Relaxed point defects in AgLi3Y4Se2S6 (R-3m)

Each is one defect in a periodic cell, named by the atoms that it adds and removes. Nearby atoms may have rearranged, and its site needn't be the most stable one. Unless it was free, the lattice is the bulk crystal's, which may come from another functional.

Y in place of one S atom (Ag4Li12S23Se8Y17, charge +2, atomic moments summing to 0.6 μB), loosely relaxed in r2SCAN:
64
Lattice="0 9.1657 6.2842 7.9378 -4.5829 6.2842 7.9378 4.5829 -6.2842" pbc="T T T"
Ag 7.922 4.632 -6.218
S 9.876 3.474 -4.687
Y 7.853 2.356 -3.178
Y 11.832 2.374 -3.154
Y 7.883 9.202 -3.038
S 9.869 1.237 -1.636
Se 7.936 4.673 -1.509
Y 11.497 7.114 -0.156
Li 9.783 3.352 -0.058
Li 5.89 3.503 -0.143
Ag 7.885 0.034 -0.019
Li 14.055 2.876 0.032
Li 7.543 6.855 0.041
Li 9.743 10.666 0.038
Li 11.85 0.009 0.058
Ag 3.918 6.872 0.072
Se 3.906 2.33 1.263
Se 11.897 2.399 1.419
Se 7.903 9.188 1.45
S 7.911 2.388 1.535
S 9.883 -1.122 1.556
S 13.82 -1.085 1.596
S 15.816 2.396 1.633
S 5.898 5.749 1.598
S 9.869 5.816 1.622
S 11.804 9.172 1.626
S 13.753 5.81 1.868
Y 5.895 1.177 2.827
Y 1.946 1.226 2.997
Y 9.914 1.193 3.001
Y 3.874 4.579 2.996
Y 11.857 -2.258 3.125
Y 13.843 1.175 3.14
Y 7.832 4.612 3.131
Y 5.859 8.061 3.105
Y 11.819 4.604 3.261
Y 9.811 8.083 3.255
Y 13.83 8.087 3.258
S 5.893 -3.358 4.611
Se 8 -0.034 4.636
S 3.91 0.146 4.588
S 11.83 0.055 4.601
S 5.795 3.416 4.589
S 9.821 3.451 4.61
S 7.833 6.876 4.65
S 5.891 10.348 4.62
S 13.834 3.458 4.695
S 15.828 6.917 4.698
Se 3.892 6.834 4.772
Se 11.82 6.926 4.88
Ag 6.107 1.039 5.835
Li 3.878 9.187 6.145
Li 9.895 -1.128 6.168
Li 5.957 5.894 6.227
Li 8.493 2.428 6.313
Li 9.888 5.776 6.342
Li 13.817 5.782 6.339
Se 7.843 4.541 7.701
S 5.859 7.996 7.815
S 9.802 1.147 7.911
S 11.82 4.617 7.885
Y 7.89 6.861 9.285
Y 9.869 3.462 9.423
S 9.838 5.768 10.881

Y in place of one S atom (Ag4Li12S23Se8Y17, charge +4, atomic moments summing to 0.4 μB), relaxed in r2SCAN:
64
Lattice="0 9.1657 6.2842 7.9378 -4.5829 6.2842 7.9378 4.5829 -6.2842" pbc="T T T"
S 9.874 3.444 -4.691
Y 7.847 2.331 -3.138
Y 11.825 2.357 -3.119
S 9.871 1.267 -1.602
Se 7.956 4.712 -1.51
Li 5.914 3.472 -0.152
Li 14.075 2.865 0.045
Li 9.784 3.366 -0.041
Ag 7.897 0.031 0.096
Li 11.894 0.001 0.095
Li 7.481 6.891 0.057
Y 11.612 7.045 0.055
Li 9.679 10.703 0.056
Se 3.879 2.345 1.318
Se 11.909 2.425 1.435
S 7.912 2.413 1.541
Se 7.916 9.18 1.47
S 13.856 -1.083 1.605
S 15.831 2.405 1.63
S 5.923 5.77 1.592
S 9.864 5.832 1.676
S 11.791 9.165 1.677
S 13.575 5.912 1.773
Y 5.916 1.168 2.794
Y 1.901 1.122 2.907
Y 3.949 4.669 2.906
Y 9.929 1.179 2.978
Y 15.66 4.708 3.023
Y 13.835 1.18 3.145
Y 5.876 8.081 3.147
Y 7.84 4.623 3.163
Y 11.771 4.575 3.323
Y 9.779 8.104 3.348
Y 13.831 8.143 3.324
S 5.892 -3.324 4.624
Se 8.029 -0.052 4.615
S 11.845 0.046 4.601
S 3.894 0.22 4.602
S 5.727 3.396 4.605
S 9.794 3.435 4.623
S 5.878 10.356 4.642
S 13.885 3.51 4.655
S 15.81 6.844 4.653
S 7.809 6.858 4.681
Se 3.867 6.794 4.774
Se 11.832 6.917 4.896
Ag 6.193 1.013 5.799
Li 9.926 -1.152 6.124
Ag 11.904 2.34 6.111
Li 3.921 9.181 6.136
Li 5.949 5.885 6.242
Li 8.527 2.423 6.332
Li 9.915 5.744 6.38
Li 13.825 5.763 6.355
Se 7.825 4.516 7.72
S 5.836 7.984 7.824
S 9.898 8.035 7.822
S 9.804 1.131 7.914
S 11.837 4.584 7.89
Y 7.912 6.853 9.261
Y 9.865 3.471 9.429
Y 11.857 6.902 9.384
S 9.849 5.76 10.889
Ag 7.896 4.549 12.407

Y in place of one Se atom (Ag4Li12S24Se7Y17, charge +1, atomic moments summing to 1.1 μB), loosely relaxed in r2SCAN:
64
Lattice="0 9.1657 6.2842 7.9378 -4.5829 6.2842 7.9378 4.5829 -6.2842" pbc="T T T"
S 7.937 6.845 -4.713
S 5.99 3.411 -4.639
S 9.891 3.405 -4.643
Y 9.874 5.646 -3.15
Y 6.003 5.644 -3.128
Y 7.942 2.466 -2.83
S 6.011 7.97 -1.642
S 9.864 7.961 -1.642
Li 5.303 3.083 -0.375
Li 10.593 3.067 -0.366
Li 7.938 8.004 -0.288
Y 7.945 4.774 -0.011
Se 3.882 2.258 1.467
Se 12.004 2.255 1.473
S 7.94 2.448 1.56
S 1.994 5.694 1.583
S 5.994 5.694 1.637
S 9.877 5.699 1.642
S 13.888 5.692 1.583
S 3.98 9.141 1.585
S 11.899 9.146 1.587
Se 7.935 9.376 1.626
Y 5.939 1.136 3.046
Y 9.936 1.136 3.049
Y 3.932 4.541 3.134
Y 11.943 4.546 3.139
Y 5.958 8.057 3.144
Y 9.923 8.059 3.145
Y 7.943 4.558 3.381
S 4.022 -0.029 4.595
S 11.845 -0.036 4.594
S 5.895 3.383 4.643
S 9.98 3.383 4.646
Se 7.934 0.01 4.718
S 7.938 6.919 4.66
S 5.855 10.285 4.672
S 10.019 10.281 4.677
Se 3.955 6.845 4.775
Se 11.922 6.85 4.777
Li 6.064 -1.28 6.226
Li 9.826 -1.261 6.224
Li 7.931 2.188 6.307
Ag 4.033 2.296 6.335
Ag 11.847 2.296 6.323
Li 5.876 5.753 6.325
Li 9.996 5.757 6.322
Li 1.912 5.953 6.336
Li 13.964 5.956 6.339
Li 3.812 9.135 6.256
Ag 7.939 9.115 6.332
Li 12.084 9.139 6.255
Se 7.94 4.555 7.682
S 5.95 8.009 7.841
S 9.931 8.008 7.842
Y 7.941 -0.033 9.289
Y 3.987 6.859 9.332
Y 11.89 6.853 9.331
Y 5.961 3.417 9.38
Y 9.919 3.417 9.381
Y 7.941 6.86 9.36
S 7.939 2.232 10.888
S 5.955 5.72 10.88
S 9.917 5.715 10.881
Ag 7.941 4.548 12.495

Y in place of one Se atom (Ag4Li12S24Se7Y17, charge +3), loosely relaxed in r2SCAN:
64
Lattice="0 9.1657 6.2842 7.9378 -4.5829 6.2842 7.9378 4.5829 -6.2842" pbc="T T T"
S 5.978 3.449 -4.702
S 9.903 3.445 -4.707
S 7.937 6.847 -4.706
Y 7.937 2.376 -3.162
Y 6.019 5.687 -3.162
Y 9.853 5.686 -3.175
S 9.91 1.216 -1.654
S 4.025 4.556 -1.655
S 11.838 4.561 -1.659
S 6.006 7.978 -1.655
Li 5.15 2.969 -0.333
Li 10.76 2.956 -0.336
Li 7.943 7.832 -0.339
Ag 3.928 6.905 0.07
Y 7.954 4.588 0.182
Se 3.881 2.245 1.527
Se 12.006 2.236 1.529
Se 7.936 9.267 1.536
S 5.951 -1.109 1.588
S 9.928 -1.117 1.588
S 2.013 5.712 1.584
S 13.87 5.707 1.589
S 3.997 9.152 1.585
S 11.873 9.151 1.59
S 7.934 2.412 1.659
S 6.063 5.666 1.659
S 9.825 5.676 1.667
Y 5.9 1.115 3.165
Y 9.975 1.117 3.157
Y 3.92 4.558 3.156
Y 11.96 4.553 3.163
Y 5.947 8.072 3.158
Y 9.929 8.079 3.172
Y 7.944 4.581 3.58
S 1.936 3.395 4.626
S 5.958 10.37 4.631
S 5.867 3.388 4.694
S 10.009 3.386 4.7
S 7.936 6.973 4.695
Se 7.936 0.011 4.779
Se 3.973 6.87 4.783
Se 11.899 6.868 4.784
Li 6.094 -1.301 6.285
Li 9.8 -1.281 6.279
Li 1.921 5.911 6.275
Li 13.947 5.915 6.293
Li 3.797 9.136 6.266
Li 12.102 9.123 6.287
Li 7.947 2.166 6.393
Ag 4.04 2.337 6.37
Li 5.845 5.793 6.389
Li 10.035 5.784 6.397
Ag 7.931 9.089 6.363
Se 7.939 4.582 7.698
Y 7.943 0.003 9.301
Y 3.976 6.872 9.302
Y 11.904 6.869 9.306
Y 5.947 3.434 9.395
Y 9.929 3.433 9.394
Y 7.937 6.879 9.393
S 7.938 2.253 10.886
S 5.92 5.748 10.889
S 9.952 5.746 10.889
Ag 7.936 4.58 12.292

Y in place of one Se atom (Ag4Li12S24Se7Y17, charge +5), relaxed in r2SCAN:
64
Lattice="0 9.1657 6.2842 7.9378 -4.5829 6.2842 7.9378 4.5829 -6.2842" pbc="T T T"
S 6.041 1.274 -1.691
S 9.829 1.278 -1.691
S 4.133 4.599 -1.705
S 11.737 4.601 -1.706
S 6.027 7.848 -1.703
S 9.848 7.849 -1.703
Li 5.171 2.986 -0.415
Li 10.721 2.978 -0.42
Li 7.937 7.866 -0.442
Ag 3.937 6.896 0.138
Ag 7.938 -0.067 0.15
Ag 11.965 6.909 0.154
Y 7.948 4.639 0.369
Se 4.008 2.314 1.473
Se 11.874 2.317 1.478
Se 7.944 9.118 1.496
S 5.998 12.614 1.546
S 9.879 12.613 1.547
S 5.943 -1.085 1.616
S 9.937 -1.089 1.613
S 2.04 5.684 1.612
S 13.845 5.683 1.615
S 4.029 9.138 1.616
S 11.848 9.141 1.623
S 7.936 2.467 1.703
S 6.083 5.655 1.749
S 9.807 5.663 1.742
Y 2.067 1.188 2.849
Y 13.815 1.181 2.857
Y 7.936 11.359 2.885
Y 5.931 1.125 3.213
Y 9.94 1.122 3.209
Y 3.933 4.564 3.228
Y 11.943 4.575 3.234
Y 9.938 8.047 3.239
Y 5.944 8.05 3.229
Y 7.942 4.58 3.741
Se 7.936 -0.001 4.824
S 5.845 3.368 4.76
S 10.031 3.366 4.76
Se 3.961 6.871 4.834
Se 11.918 6.875 4.843
S 7.936 6.995 4.766
Li 6.029 -1.216 6.244
Li 9.86 -1.198 6.244
Li 3.897 9.141 6.24
Li 12 9.137 6.249
Li 1.962 5.845 6.268
Li 13.911 5.844 6.277
Li 7.945 2.163 6.435
Li 5.842 5.79 6.443
Li 10.038 5.782 6.446
Se 7.939 4.578 7.712
S 7.938 -2.34 7.816
Y 7.94 0 9.273
Y 3.975 6.869 9.29
Y 11.899 6.867 9.293
Y 5.962 3.435 9.407
Y 9.916 3.437 9.404
Y 7.941 6.865 9.405
S 7.941 2.202 10.897
S 5.887 5.765 10.898
S 9.986 5.76 10.899
Ag 7.936 4.575 12.166

Y in place of one Se atom (Ag4Li12S24Se7Y17, charge -1, atomic moments summing to 1.1 μB), loosely relaxed in r2SCAN:
64
Lattice="0 9.1657 6.2842 7.9378 -4.5829 6.2842 7.9378 4.5829 -6.2842" pbc="T T T"
Ag 7.936 4.599 -6.142
S 5.968 3.429 -4.646
S 9.918 3.432 -4.636
S 7.946 6.862 -4.65
Y 6.077 5.655 -2.977
Y 9.8 5.653 -2.955
Y 7.939 2.425 -2.938
Li 5.238 3.017 -0.381
Li 10.641 3.021 -0.375
Li 7.944 7.721 -0.384
Y 7.934 4.595 -0.035
Ag 7.937 -0.057 0.144
Se 3.845 2.211 1.501
Se 12.039 2.21 1.494
Se 7.941 9.311 1.507
S 7.942 2.399 1.611
S 1.994 5.718 1.565
S 6.039 5.679 1.612
S 9.833 5.672 1.618
S 3.978 9.161 1.567
Y 5.936 1.14 3.068
Y 9.948 1.146 3.082
Y 3.959 4.549 3.091
Y 11.92 4.552 3.087
Y 5.97 8.04 3.093
Y 9.918 8.035 3.076
Y 7.942 4.582 3.363
S 11.834 -0.054 4.626
S 4.055 -0.045 4.639
S 9.977 3.401 4.647
S 1.981 3.523 4.629
S 13.899 3.514 4.626
S 5.867 10.262 4.638
S 10.003 10.254 4.646
S 5.9 3.391 4.654
S 7.944 6.943 4.662
Se 7.94 -0.014 4.751
Se 3.972 6.865 4.765
Se 11.917 6.871 4.755
Li 9.842 -1.271 6.241
Li 6.031 -1.244 6.237
Li 12.028 9.144 6.234
Li 7.886 2.22 6.27
Ag 11.811 2.354 6.337
Li 5.893 5.782 6.302
Li 9.96 5.807 6.28
Li 1.919 5.936 6.29
Li 13.978 5.93 6.274
Li 3.823 9.134 6.253
Ag 4.055 2.355 6.383
Se 7.944 4.574 7.654
S 5.943 8.002 7.845
S 5.965 1.133 7.852
S 3.974 4.596 7.851
S 9.939 8.008 7.853
Y 7.951 0.006 9.328
Y 3.983 6.862 9.349
Y 11.903 6.85 9.333
Y 5.966 3.442 9.362
Y 9.924 3.434 9.358
Y 7.939 6.851 9.361
S 7.939 2.298 10.873
S 5.961 5.721 10.88
S 9.913 5.718 10.876

Y in place of one Se atom (Ag4Li12S24Se7Y17, charge +2, atomic moments summing to 0.5 μB), relaxed in r2SCAN:
64
Lattice="0 9.1657 6.2842 7.9378 -4.5829 6.2842 7.9378 4.5829 -6.2842" pbc="T T T"
S 5.967 3.462 -4.651
S 7.908 6.829 -4.658
Y 9.874 5.673 -3.172
Y 7.934 2.418 -3.075
Y 5.983 5.664 -3.016
Li 10.821 2.949 -0.378
Li 5.261 3.112 -0.364
Li 7.935 7.794 -0.297
Y 8.054 4.544 0.069
Se 3.891 2.245 1.472
Se 12.02 2.231 1.544
Se 7.944 9.317 1.539
S 5.947 -1.125 1.562
S 9.919 -1.13 1.568
S 7.931 2.401 1.616
S 1.985 5.707 1.571
S 6.083 5.664 1.576
S 9.847 5.699 1.648
S 13.869 5.704 1.585
S 3.978 9.161 1.572
S 11.88 9.151 1.579
S 9.903 12.599 1.569
Y 5.911 1.126 3.111
Y 9.936 1.125 3.114
Y 3.94 4.558 3.088
Y 5.955 8.063 3.101
Y 11.942 4.565 3.152
Y 9.923 8.08 3.152
Y 7.925 4.597 3.486
S 3.965 -0.03 4.602
S 11.82 -0.046 4.635
S 1.943 3.41 4.612
S 5.872 3.398 4.65
S 5.912 10.334 4.625
S 9.943 10.359 4.633
S 9.974 3.4 4.664
S 13.926 3.443 4.661
Se 3.975 6.858 4.738
S 7.927 6.963 4.664
Se 7.913 0.003 4.759
Se 11.902 6.88 4.781
Li 9.812 -1.261 6.24
Li 3.829 9.142 6.233
Li 6.114 -1.322 6.298
Li 7.925 2.178 6.344
Ag 4.029 2.322 6.335
Ag 11.857 2.303 6.348
Li 5.852 5.78 6.345
Li 1.925 5.907 6.26
Li 13.948 5.913 6.283
Ag 7.932 9.112 6.328
Li 12.133 9.119 6.307
Li 10.008 5.78 6.355
Se 7.93 4.574 7.674
Y 7.93 -0.007 9.312
Y 3.977 6.872 9.283
Y 11.877 6.867 9.328
Y 5.954 3.432 9.38
Y 9.91 3.434 9.371
Y 7.932 6.87 9.372
S 7.936 2.258 10.883
S 5.92 5.742 10.88
S 9.923 5.727 10.881
Ag 7.93 4.581 12.434

Y in place of one Se atom (Ag4Li12S24Se7Y17, charge +4, atomic moments summing to 0.4 μB), loosely relaxed in r2SCAN:
64
Lattice="0 9.1657 6.2842 7.9378 -4.5829 6.2842 7.9378 4.5829 -6.2842" pbc="T T T"
S 9.888 3.449 -4.714
S 5.99 3.452 -4.712
S 7.937 6.832 -4.724
S 5.99 1.229 -1.663
S 9.88 1.237 -1.664
S 4.067 4.574 -1.676
S 11.801 4.577 -1.677
S 6.013 7.926 -1.671
S 9.866 7.927 -1.671
Li 5.151 2.975 -0.357
Li 10.747 2.964 -0.361
Li 7.939 7.854 -0.372
Ag 3.913 6.911 0.103
Y 7.95 4.608 0.249
Se 3.923 2.266 1.508
Se 11.961 2.262 1.51
Se 7.939 9.219 1.521
S 5.946 -1.097 1.6
S 9.933 -1.104 1.598
S 2.025 5.699 1.596
S 13.858 5.696 1.599
S 4.011 9.146 1.599
S 11.862 9.146 1.604
S 7.935 2.43 1.667
S 6.067 5.662 1.689
S 9.822 5.672 1.691
Y 1.982 1.144 3
Y 13.894 1.142 3.009
Y 7.936 11.451 3.022
Y 5.92 1.118 3.184
Y 9.955 1.118 3.179
Y 3.927 4.564 3.187
Y 11.953 4.563 3.194
Y 5.947 8.061 3.185
Y 9.93 8.066 3.196
Y 7.943 4.579 3.63
S 5.859 3.378 4.721
S 10.018 3.376 4.723
S 7.937 6.981 4.725
Se 7.937 0.007 4.798
Se 3.97 6.87 4.806
Se 11.905 6.87 4.807
Li 6.066 -1.256 6.27
Li 9.825 -1.238 6.268
Li 1.942 5.887 6.278
Li 13.928 5.888 6.289
Li 3.846 9.134 6.258
Li 12.053 9.125 6.271
Li 7.946 2.167 6.409
Ag 4.054 2.343 6.399
Li 5.846 5.791 6.411
Li 10.035 5.783 6.417
Ag 7.937 9.073 6.39
Se 7.939 4.58 7.702
Y 7.941 0.001 9.29
Y 3.976 6.868 9.296
Y 11.901 6.866 9.3
Y 5.953 3.433 9.401
Y 9.925 3.433 9.399
Y 7.939 6.876 9.399
S 7.939 2.231 10.893
S 5.906 5.755 10.893
S 9.966 5.751 10.894
Ag 7.936 4.582 12.211

Y in place of one Li atom (Ag4Li11S24Se8Y17, charge +2), loosely relaxed in r2SCAN:
64
Lattice="0 9.1657 6.2842 7.9378 -4.5829 6.2842 7.9378 4.5829 -6.2842" pbc="T T T"
S 5.976 3.424 -4.656
S 7.968 6.854 -4.633
Y 7.937 2.294 -3.146
Y 11.902 2.268 -3.055
Y 5.953 5.729 -3.131
Y 9.894 5.765 -3.012
Se 7.92 4.551 -1.445
Li 9.911 10.192 -0.058
Ag 8.177 -0.004 0.018
Li 7.936 6.874 -0.005
Li 5.97 3.549 0.057
Li 9.913 3.456 0.054
Li 13.894 3.462 0.06
Ag 11.906 6.826 0.153
Se 7.954 9.197 1.438
Se 3.969 2.318 1.517
Se 11.907 2.28 1.466
S 9.906 -1.163 1.629
S 2.039 -1.099 1.647
S 5.898 -1.097 1.649
S 1.995 5.689 1.598
S 5.943 5.687 1.596
S 9.901 5.719 1.623
S 13.914 5.717 1.624
S 3.97 9.167 1.58
S 11.906 9.208 1.629
S 7.905 2.272 1.655
Y 5.977 7.981 3.004
Y 0.002 4.578 3.139
Y 3.969 4.581 3.136
Y 7.93 4.585 3.14
Y 11.906 4.587 3.138
Y 9.925 8.014 3.124
Y 9.922 1.146 3.154
Y 5.977 1.183 3.273
S 11.905 -0.041 4.646
S 9.9 3.447 4.65
S 7.905 6.895 4.622
S 2.037 10.262 4.631
S 5.896 10.264 4.627
S 9.895 10.322 4.646
S 3.966 0 4.697
S 13.906 3.444 4.652
S 1.993 3.478 4.678
S 5.937 3.476 4.68
Se 7.949 -0.033 4.838
Se 3.966 6.844 4.757
Se 11.904 6.885 4.813
Ag 11.902 2.322 6.132
Li 5.961 5.59 6.222
Li 9.919 5.699 6.217
Li 13.9 5.71 6.218
Li 9.901 -1.021 6.34
Li 7.944 2.288 6.284
Y 3.969 9.164 6.28
Li 11.905 9.165 6.28
Ag 15.632 9.169 6.259
Se 7.923 4.613 7.723
Y 9.898 3.403 9.289
Y 11.905 6.898 9.331
Y 5.945 3.431 9.408
Y 7.939 6.876 9.421
S 7.968 2.311 10.903
S 5.969 5.746 10.927

Y in place of one Li atom (Ag4Li11S24Se8Y17, charge +1, atomic moments summing to 0.6 μB), relaxed in r2SCAN:
64
Lattice="0 9.1657 6.2842 7.9378 -4.5829 6.2842 7.9378 4.5829 -6.2842" pbc="T T T"
S 5.964 3.425 -4.651
S 7.965 6.853 -4.639
Y 11.904 2.274 -3.093
Y 5.962 5.731 -3.131
Y 9.913 5.759 -3.04
Se 7.927 4.561 -1.44
Li 9.906 10.178 -0.06
Ag 8.167 0.006 0.023
Li 9.913 3.462 0.047
Li 13.893 3.465 0.047
Li 7.936 6.874 -0.004
Li 5.975 3.563 0.057
Ag 11.901 6.835 0.128
Se 7.946 9.186 1.432
Se 3.966 2.335 1.484
Se 11.907 2.277 1.466
S 9.92 -1.161 1.635
S 2.024 -1.107 1.64
S 5.916 -1.106 1.641
S 7.909 2.282 1.649
S 1.98 5.694 1.597
S 5.965 5.688 1.603
S 9.907 5.719 1.624
S 13.905 5.719 1.62
S 3.969 9.177 1.586
S 11.906 9.195 1.627
Y 5.957 7.987 3.032
Y 3.968 4.583 3.137
Y 7.933 4.584 3.15
Y 11.906 4.584 3.138
Y 9.915 8.015 3.124
Y 7.937 11.459 3.138
Y 9.911 1.147 3.152
Y 5.958 1.175 3.24
S 11.905 -0.028 4.648
S 7.908 6.896 4.629
S 5.913 10.271 4.634
S 9.907 10.321 4.642
S 3.966 -0.01 4.69
S 9.908 3.445 4.655
S 13.901 3.444 4.652
S 1.971 3.476 4.672
S 5.952 3.471 4.678
Se 7.943 -0.02 4.845
Se 3.969 6.828 4.791
Se 11.903 6.887 4.812
Ag 11.906 2.32 6.157
Li 5.964 5.582 6.225
Li 9.921 5.696 6.229
Li 13.899 5.704 6.227
Li 9.899 -1.013 6.337
Li 7.942 2.288 6.283
Y 3.969 9.164 6.279
Li 11.905 9.165 6.28
Ag 15.643 9.16 6.256
Se 7.931 4.602 7.716
Y 9.918 3.406 9.321
Y 7.938 -0.003 9.414
Y 5.959 3.432 9.408
Y 7.937 6.876 9.422
Y 11.906 6.89 9.371
S 7.963 2.302 10.91
S 5.955 5.743 10.923
S 9.956 5.688 10.92

Y in place of one Ag atom (Ag7Li24S48Se16Y33, charge +2), loosely relaxed in r2SCAN:
128
Lattice="-7.9378 4.5829 12.5684 -7.9378 -4.5829 -12.5684 0 -9.1657 12.5684" pbc="T T T"
Y -7.937 -6.923 -9.302
Y -9.965 -3.413 -9.302
Y -5.91 -3.413 -9.301
Se -7.937 -4.583 -7.691
Li -9.934 -5.735 -6.242
Li -5.942 -5.735 -6.241
Li -7.938 -2.278 -6.242
S -7.938 -6.876 -4.652
S -9.925 -3.435 -4.652
S -5.952 -3.436 -4.652
Y -9.923 -8.009 -3.14
Y -5.953 -8.008 -3.139
Y -11.899 -4.588 -3.14
Y -7.937 -4.583 -3.144
Y -3.979 -4.588 -3.139
Y -5.963 -1.15 -3.14
Y -9.913 -1.15 -3.14
S -9.915 -5.724 -1.63
S -5.96 -5.725 -1.627
S -7.938 -2.299 -1.629
Se -7.938 -9.193 -1.479
Se -11.929 -2.278 -1.478
Se -3.945 -2.277 -1.478
Li -5.853 -10.139 -0.001
Li -7.938 -6.871 -0.018
Li -2.09 -3.618 0.001
Li -9.919 -3.439 -0.018
Li -5.957 -3.439 -0.018
Li -11.691 0 0.001
Ag -7.942 -0.001 -0.003
Li -4.191 -0.001 0
Y 0 0 -0.001
Se -7.939 -4.583 1.449
S -7.938 -11.542 1.644
S -9.909 -8.03 1.624
S -5.967 -8.031 1.624
S -11.909 -4.566 1.625
S -3.966 -4.567 1.624
S -9.938 -1.153 1.625
S -5.939 -1.152 1.624
S -13.966 -1.103 1.642
S -1.911 -1.103 1.643
Y -7.937 -9.144 3.145
Y -9.915 -5.726 3.126
Y -5.96 -5.725 3.126
Y -11.889 -2.302 3.146
Y -7.937 -2.3 3.127
Y -3.988 -2.303 3.145
S -7.938 -6.878 4.641
S -9.924 -3.437 4.64
S -5.95 -3.436 4.642
S -9.902 -10.277 4.664
S -5.97 -10.277 4.665
S -13.85 -3.439 4.665
S -2.023 -3.44 4.664
S -11.885 -0.034 4.666
S -3.989 -0.035 4.664
Se -11.891 -6.867 4.811
Se -3.982 -6.867 4.811
Se -7.936 -0.017 4.812
Li -9.905 -7.99 6.284
Li -5.971 -7.988 6.283
Li -11.871 -4.583 6.284
Ag -7.94 -4.585 6.281
Li -4.006 -4.583 6.284
Ag -0.001 -4.584 6.28
Li -9.903 -1.178 6.285
Li -5.971 -1.177 6.284
Ag -3.968 2.29 6.279
Se -7.939 -9.148 7.755
Se -11.893 -2.299 7.757
Se -3.984 -2.299 7.756
S -11.887 -9.132 7.903
S -3.99 -9.133 7.902
S -13.853 -5.726 7.903
S -9.925 -5.73 7.925
S -5.952 -5.729 7.928
S -2.025 -5.726 7.902
S -7.938 -2.289 7.926
S -9.906 1.112 7.904
S -5.972 1.112 7.903
Y -11.888 -6.863 9.421
Y -7.939 -6.866 9.441
Y -3.986 -6.864 9.421
Y -9.916 -3.441 9.442
Y -5.96 -3.44 9.441
Y -7.937 -0.022 9.421
S -13.963 -8.062 10.924
S -1.91 -8.061 10.926
S -9.938 -8.013 10.943
S -5.937 -8.012 10.942
S -11.909 -4.601 10.943
S -3.967 -4.6 10.943
S -9.907 -1.135 10.943
S -5.967 -1.135 10.944
S -7.937 2.376 10.924
Se -7.937 -4.583 11.119
Li -9.919 -5.727 12.585
Li -5.956 -5.727 12.586
Li -2.091 -5.545 12.565
Ag -11.908 -2.296 12.564
Li -7.937 -2.295 12.586
Ag -3.966 -2.29 12.564
Li -5.847 0.963 12.569
Se -11.93 -6.888 14.046
Se -3.946 -6.888 14.045
Se -7.938 0.027 14.046
S -7.937 -6.868 14.196
S -9.916 -3.441 14.195
S -5.959 -3.441 14.195
Y -9.913 -8.016 15.708
Y -5.961 -8.016 15.707
Y -11.897 -4.578 15.706
Y -7.937 -4.583 15.71
Y -3.977 -4.578 15.707
Y -9.922 -1.157 15.706
Y -5.953 -1.157 15.707
S -9.921 -5.729 17.218
S -5.951 -5.73 17.219
S -7.937 -2.291 17.218
Ag -11.903 -6.872 18.848
Li -7.937 -6.888 18.81
Li -9.934 -3.431 18.809
Li -5.941 -3.431 18.808
Se -7.938 -4.582 20.259
Y -9.964 -5.751 21.87
Y -5.911 -5.753 21.87
Y -7.939 -2.243 21.869
